Relaxed point defects in HfTi4N6 (Cmcm)

Each is one defect in a periodic cell, named by the atoms that it adds and removes. Nearby atoms may have rearranged, and its site needn't be the most stable one. Unless it was free, the lattice is the bulk crystal's, which may come from another functional.

One N vacancy (Hf10N59Ti40), relaxed in r2SCAN:
109
Lattice="-7.4059 -4.9146 0 7.4059 -4.9146 0 0 0 15.1678" pbc="T T T"
N -4.446 -4.912 0
N -1.48 -4.913 0.006
N 1.48 -4.913 0.006
N 4.446 -4.912 0
Ti -1.478 -8.503 0.683
Ti 1.478 -8.503 0.683
Ti -2.942 -3.577 0.708
Ti 0 -3.594 0.711
Ti 2.942 -3.577 0.708
N -2.978 -7.176 1.296
N 0 -7.179 1.283
N 2.978 -7.176 1.296
N -1.473 -2.27 1.327
N 1.473 -2.27 1.327
Ti 0 -0.914 1.827
Ti -4.452 -5.916 2.039
Ti -1.481 -5.932 2.034
Ti 1.481 -5.932 2.034
Ti 4.452 -5.916 2.039
N -5.92 -4.51 2.482
N -2.962 -4.523 2.488
N 0 -4.519 2.488
N 2.962 -4.523 2.488
N 5.92 -4.51 2.482
Hf 0 -8.403 3.792
N -4.48 -6.798 3.792
N -1.479 -6.801 3.792
N 1.479 -6.801 3.792
N 4.48 -6.798 3.792
Hf -1.496 -3.472 3.792
Hf 1.496 -3.472 3.792
Hf -4.444 -3.437 3.792
Hf 4.444 -3.437 3.792
N -5.92 -4.51 5.102
N -2.962 -4.523 5.096
N 0 -4.519 5.096
N 2.962 -4.523 5.096
N 5.92 -4.51 5.102
Ti -4.452 -5.916 5.545
Ti -1.481 -5.932 5.549
Ti 1.481 -5.932 5.549
Ti 4.452 -5.916 5.545
Ti 0 -0.914 5.757
N -2.978 -7.176 6.288
N 0 -7.179 6.301
N 2.978 -7.176 6.288
N -1.473 -2.27 6.257
N 1.473 -2.27 6.257
Ti -1.478 -8.503 6.901
Ti 1.478 -8.503 6.901
Ti -2.942 -3.577 6.876
Ti 0 -3.594 6.873
Ti 2.942 -3.577 6.876
N 0 -9.82 7.594
N -4.446 -4.912 7.584
N -1.48 -4.913 7.578
N 1.48 -4.913 7.578
N 4.446 -4.912 7.584
Ti -2.956 -6.238 8.276
Ti 0 -6.233 8.28
Ti 2.956 -6.238 8.276
Ti -1.479 -1.33 8.265
Ti 1.479 -1.33 8.265
N -1.49 -7.55 8.883
N 1.49 -7.55 8.883
N -2.969 -2.653 8.87
N 2.969 -2.653 8.87
N 0 -2.645 8.875
Ti 0 -8.844 9.577
Ti -4.442 -3.903 9.611
Ti -1.483 -3.899 9.617
Ti 1.483 -3.899 9.617
Ti 4.442 -3.903 9.611
N -5.916 -5.32 10.065
N -2.964 -5.314 10.058
N 0 -5.314 10.06
N 2.964 -5.314 10.058
N 5.916 -5.32 10.065
N 0 -7.958 11.376
Hf -4.443 -6.373 11.376
Hf -1.476 -6.399 11.376
Hf 1.476 -6.399 11.376
Hf 4.443 -6.373 11.376
N -4.44 -3.044 11.376
N -1.481 -3.037 11.376
N 1.481 -3.037 11.376
N 4.44 -3.044 11.376
Hf 0 -1.452 11.376
N -5.916 -5.32 12.687
N -2.964 -5.314 12.693
N 0 -5.314 12.691
N 2.964 -5.314 12.693
N 5.916 -5.32 12.687
Ti -4.442 -3.903 13.141
Ti -1.483 -3.899 13.135
Ti 1.483 -3.899 13.135
Ti 4.442 -3.903 13.141
Ti 0 -8.844 13.175
N -1.49 -7.55 13.869
N 1.49 -7.55 13.869
N -2.969 -2.653 13.882
N 2.969 -2.653 13.882
N 0 -2.645 13.877
Ti -2.956 -6.238 14.475
Ti 0 -6.233 14.472
Ti 2.956 -6.238 14.475
Ti -1.479 -1.33 14.487
Ti 1.479 -1.33 14.487
N 0 -9.82 15.158
